Relaxed structures: P63/mmc Zr2InN(0001) on I4/mcm Fe2B(211)

6 cells of Zr2InN(0001) on 2 of Fe2B(211), with [11-20] along [01-1]; the film is strained by +1.9% and −4.6% in the plane and +1.0% along its normal. The learned potential PET-MAD placed the film on the substrate, for up to three pairs of terminations. DFT then relaxed up to 6 Å on each side of the interface, with the rest of the substrate held and the rest of the film rigid, and the same atoms of each slab alone.

The interface (24 B, 48 Fe, 12 In, 12 N and 24 Zr atoms), relaxed in r2SCAN+rVV10:
120
Lattice="-0.9547 6.5392 0 -8.336 0 0 0 0 40.32" pbc="T T F"
B -7.684 2.9 7.391
B -3.516 2.9 7.391
Fe -5.564 5.917 7.557
Fe -1.395 5.917 7.557
Fe -6.671 1.051 7.893
Fe -2.503 1.051 7.893
Fe -5.6 3.228 7.889
Fe -1.432 3.228 7.889
Fe -7.662 4.9 8.226
Fe -3.494 4.9 8.226
B -4.587 1.378 8.392
B -0.419 1.378 8.392
B -6.613 6.396 9.392
B -2.445 6.396 9.392
Fe -7.706 2.874 9.558
Fe -3.538 2.874 9.558
Fe -7.742 0.184 9.89
Fe -3.574 0.184 9.89
Fe -5.6 4.546 9.895
Fe -1.432 4.546 9.895
Fe -5.637 1.857 10.227
Fe -1.469 1.857 10.227
B -7.684 4.874 10.393
B -3.516 4.874 10.393
B -8.755 3.352 11.393
B -4.587 3.352 11.393
Fe -6.635 6.369 11.559
Fe -2.467 6.369 11.559
Fe -7.742 1.503 11.896
Fe -3.574 1.503 11.896
Fe -6.671 3.68 11.892
Fe -2.503 3.68 11.892
Fe -8.734 5.353 12.228
Fe -4.566 5.353 12.228
B -5.658 1.831 12.394
B -1.49 1.831 12.394
B -6.729 0.309 13.395
B -2.561 0.309 13.395
Fe -8.776 3.345 13.584
Fe -4.602 3.343 13.569
Fe -4.651 0.661 13.876
Fe -0.486 0.663 13.905
Fe -6.649 5.004 13.895
Fe -2.465 5.001 13.912
Fe -6.705 2.31 14.204
Fe -2.529 2.308 14.226
B -4.524 5.4 14.339
B -8.714 5.394 14.376
B -5.693 3.764 15.408
B -1.521 3.752 15.476
Fe -6.764 0.326 15.61
Fe -2.578 0.317 15.616
Fe -4.591 1.933 15.906
Fe -0.426 1.925 15.943
Fe -7.777 4.161 15.892
Fe -3.601 4.164 15.876
Fe -5.64 5.815 16.107
Fe -1.461 5.787 16.242
B -6.655 2.383 16.329
B -2.459 2.384 16.376
B -3.722 0.626 17.612
B -7.869 0.658 17.573
Fe -5.723 3.82 17.552
Fe -1.565 3.836 17.738
Fe -5.779 1.193 17.928
Fe -7.655 5.464 17.932
Fe -1.617 1.068 17.984
Fe -3.617 5.352 17.961
Fe -3.656 2.642 18.116
Fe -7.831 2.734 18.112
B -5.654 5.8 18.123
B -1.362 5.869 18.43
Zr -7.673 1.017 20.183
Zr -5.229 3.299 20.249
Zr -4.662 0.104 20.295
Zr -8.162 4.38 20.306
Zr -2.219 2.254 20.352
Zr -2.711 5.49 20.401
N -1.093 0.767 21.624
N -4.05 1.886 21.605
N -6.994 2.921 21.596
N -1.582 4.027 21.629
N -4.553 5.106 21.59
N -7.444 6.21 21.581
Zr -5.857 1.474 22.822
Zr -6.322 4.748 22.837
Zr -2.918 0.396 22.875
Zr -0.436 2.561 22.857
Zr -3.4 3.652 22.866
Zr -0.915 5.842 22.864
In -7.674 1.067 25.343
In -2.276 2.156 25.343
In -5.213 3.246 25.343
In -8.151 4.336 25.343
In -2.753 5.426 25.343
In -5.691 6.516 25.343
Zr -2.917 0.389 27.83
Zr -5.855 1.479 27.83
Zr -0.456 2.569 27.83
Zr -3.394 3.658 27.83
Zr -6.332 4.748 27.83
Zr -0.934 5.838 27.83
N -1.117 0.751 29.113
N -4.055 1.841 29.113
N -6.993 2.931 29.113
N -1.595 4.021 29.113
N -4.532 5.11 29.113
N -7.47 6.2 29.113
Zr -4.715 0.029 30.357
Zr -7.653 1.119 30.357
Zr -2.255 2.209 30.357
Zr -5.192 3.299 30.357
Zr -8.13 4.389 30.357
Zr -2.732 5.479 30.357
In -2.899 0.417 32.878
In -5.837 1.507 32.878
In -0.439 2.597 32.878
In -3.377 3.687 32.878
In -6.315 4.777 32.878
In -0.916 5.867 32.878

The strained slab of P63/mmc Zr2InN(0001) alone (12 In, 12 N and 24 Zr atoms), relaxed in r2SCAN+rVV10:
48
Lattice="-0.9547 6.5392 0 -8.336 0 0 0 0 25.6" pbc="T T F"
Zr -4.726 0.032 6.544
Zr -7.664 1.122 6.544
Zr -2.266 2.212 6.544
Zr -5.204 3.302 6.544
Zr -8.142 4.392 6.544
Zr -2.743 5.482 6.544
N -1.116 0.77 7.811
N -4.054 1.86 7.811
N -6.992 2.95 7.811
N -1.594 4.04 7.811
N -4.532 5.13 7.811
N -7.469 6.22 7.811
Zr -2.915 0.4 9.046
Zr -5.853 1.49 9.046
Zr -0.455 2.58 9.046
Zr -3.393 3.67 9.046
Zr -6.33 4.76 9.046
Zr -0.932 5.849 9.046
In -7.673 1.084 11.536
In -2.275 2.174 11.536
In -5.213 3.264 11.536
In -8.15 4.354 11.536
In -2.752 5.444 11.536
In -5.69 6.534 11.536
Zr -2.916 0.406 14.024
Zr -5.854 1.496 14.024
Zr -0.456 2.586 14.024
Zr -3.393 3.676 14.024
Zr -6.331 4.766 14.024
Zr -0.933 5.856 14.024
N -1.117 0.769 15.307
N -4.055 1.858 15.307
N -6.992 2.948 15.307
N -1.594 4.038 15.307
N -4.532 5.128 15.307
N -7.47 6.218 15.307
Zr -4.714 0.047 16.55
Zr -7.652 1.137 16.55
Zr -2.254 2.227 16.55
Zr -5.192 3.317 16.55
Zr -8.13 4.406 16.55
Zr -2.731 5.496 16.55
In -2.899 0.435 19.072
In -5.837 1.525 19.072
In -0.439 2.615 19.072
In -3.376 3.705 19.072
In -6.314 4.795 19.072
In -0.916 5.884 19.072
